Relaxed crystal structures

ScNbCo2Sb2 (P-4m2), relaxed in PBE:
{"group": "P-4m2", "cell": {"a": 4.254, "c": 6.004}, "sites": [["Sc", "1a", 0, 0, 0], ["Nb", "1c", 0.5, 0.5, 0.5], ["Co", "2g", 0, 0.5, 0.2663], ["Sb", "1d", 0, 0, 0.5], ["Sb", "1b", 0.5, 0.5, 0]]}

MgNb2Co3Sb3 (Cc), relaxed in PBE:
{"group": "Cc", "cell": {"a": 7.326, "b": 12.684, "c": 7.321, "beta": 109.49}, "sites": [["Mg", "4a", 0, 0.0851, 0], ["Nb", "4a", 0.0059, 0.4167, 0.0054], ["Nb", "4a", 0.0007, 0.7491, 0.0054], ["Co", "4a", 0.3945, 0.0834, 0.1361], ["Co", "4a", 0.3643, 0.4069, 0.1146], ["Co", "4a", 0.3719, 0.7588, 0.1359], ["Sb", "4a", 0.7614, 0.0813, 0.2492], ["Sb", "4a", 0.7446, 0.4208, 0.2552], ["Sb", "4a", 0.7502, 0.7474, 0.2568]]}

ScNbCo2Sb2 (Cm), relaxed in PBE:
{"group": "Cm", "cell": {"a": 7.361, "b": 12.751, "c": 7.367, "beta": 109.5}, "sites": [["Sc", "2a", 0, 0, 0], ["Sc", "4b", 0.0038, 0.1671, 0.5034], ["Nb", "4b", 0.0068, 0.3337, 0.0037], ["Nb", "2a", 0.5088, 0, 0.5087], ["Co", "2a", 0.3926, 0, 0.1329], ["Co", "4b", 0.3709, 0.3259, 0.1196], ["Co", "4b", 0.3902, 0.1596, 0.6397], ["Co", "2a", 0.8631, 0, 0.623], ["Sb", "2a", 0.7589, 0, 0.2528], ["Sb", "4b", 0.7538, 0.3359, 0.2561], ["Sb", "4b", 0.7578, 0.169, 0.7519], ["Sb", "2a", 0.2491, 0, 0.7555]]}

Nb2Co2AlSb (I-42d), relaxed in PBE:
{"group": "I-42d", "cell": {"a": 5.86, "c": 11.719}, "sites": [["Al", "4a", 0, 0, 0], ["Sb", "4b", 0, 0, 0.5], ["Co", "8d", 0.2444, 0.25, 0.125], ["Nb", "8c", 0, 0, 0.2436]]}

NbSe2I2 (P-1), relaxed in PBE:
{"group": "P-1", "cell": {"a": 7.271, "b": 7.091, "c": 9.226, "alpha": 62.81, "beta": 67.36, "gamma": 59.2}, "sites": [["Nb", "2i", 0.1212, 0.2571, 0], ["Se", "2i", 0.058, 0.6249, 0.7272], ["Se", "2i", 0.2453, 0.4506, 0.1077], ["I", "2i", 0.1631, 0.0037, 0.7935], ["I", "2i", 0.4279, 0.8144, 0.2063]]}
